Relaxed structures: Na3Ag3Sb2

In Na3Ag3Sb2, a fraction x of the Sb atoms was replaced by As. Every composition used one cell of 8 atoms with 2 of these sites, and the atoms and the lattice relaxed.

Na3Ag3Sb2 (R-3m), relaxed in BLYP (VASP):
{"group": "R-3m", "cell": {"a": 5.905, "c": 22.51}, "sites": [["Ag", "9d", 0, 0.5, 0.5], ["Na", "3a", 0, 0, 0], ["Na", "6c", 0, 0, 0.4127], ["Sb", "6c", 0, 0, 0.2658]]}

Na3Ag3Sb2 (R-3m), relaxed in MS1 (VASP):
{"group": "R-3m", "cell": {"a": 5.72, "c": 21.722}, "sites": [["Ag", "9d", 0, 0.5, 0.5], ["Na", "3a", 0, 0, 0], ["Na", "6c", 0, 0, 0.4126], ["Sb", "6c", 0, 0, 0.2655]]}

Na3Ag3Sb2 (R-3m), relaxed in SCAN (GPAW):
{"group": "R-3m", "cell": {"a": 5.703, "c": 21.669}, "sites": [["Ag", "9d", 0, 0.5, 0.5], ["Na", "3a", 0, 0, 0], ["Na", "6c", 0, 0, 0.4141], ["Sb", "6c", 0, 0, 0.266]]}

Na3Ag3SbAs (R3m), relaxed in PBEsol (our DFT code):
{"group": "R3m", "cell": {"a": 5.636, "c": 20.814}, "sites": [["Ag", "9b", 0.1668, 0.3335, 0.8375], ["As", "3a", 0, 0, 0.2651], ["Na", "3a", 0, 0, 0.4098], ["Na", "3a", 0, 0, 0.5844], ["Na", "3a", 0, 0, 0.9951], ["Sb", "3a", 0, 0, 0.7332]]}

Na3Ag3SbAs (R3m), relaxed in r2SCAN (our DFT code):
{"group": "R3m", "cell": {"a": 5.66, "c": 21.25}, "sites": [["Ag", "9b", 0.0001, 0.5, 0.4958], ["As", "3a", 0, 0, 0.7358], ["Na", "3a", 0, 0, 0.0047], ["Na", "3a", 0, 0, 0.413], ["Na", "3a", 0, 0, 0.5936], ["Sb", "3a", 0, 0, 0.2656]]}

Na3Ag3SbAs (R3m), relaxed in BLYP (VASP):
{"group": "R3m", "cell": {"a": 5.873, "c": 21.599}, "sites": [["Ag", "9b", 0.0003, 0.5002, 0.5047], ["As", "3a", 0, 0, 0.2644], ["Na", "3a", 0, 0, 0.4062], ["Na", "3a", 0, 0, 0.5863], ["Na", "3a", 0, 0, 0.9946], ["Sb", "3a", 0, 0, 0.7346]]}

Na3Ag3SbAs (R3m), relaxed in SCAN (GPAW):
{"group": "R3m", "cell": {"a": 5.661, "c": 20.931}, "sites": [["Ag", "9b", 0.1669, 0.3337, 0.8376], ["As", "3a", 0, 0, 0.2642], ["Na", "3a", 0, 0, 0.408], ["Na", "3a", 0, 0, 0.5856], ["Na", "3a", 0, 0, 0.9947], ["Sb", "3a", 0, 0, 0.7346]]}

Na3Ag3As2 (R-3m), relaxed in BLYP (VASP):
{"group": "R-3m", "cell": {"a": 5.828, "c": 20.702}, "sites": [["Ag", "9d", 0, 0.5, 0.5], ["As", "6c", 0, 0, 0.2641], ["Na", "3a", 0, 0, 0], ["Na", "6c", 0, 0, 0.408]]}

Na3Ag3As2 (R-3m), relaxed in MS1 (VASP):
{"group": "R-3m", "cell": {"a": 5.641, "c": 20.173}, "sites": [["Ag", "9d", 0, 0.5, 0.5], ["As", "6c", 0, 0, 0.263], ["Na", "3a", 0, 0, 0], ["Na", "6c", 0, 0, 0.4075]]}
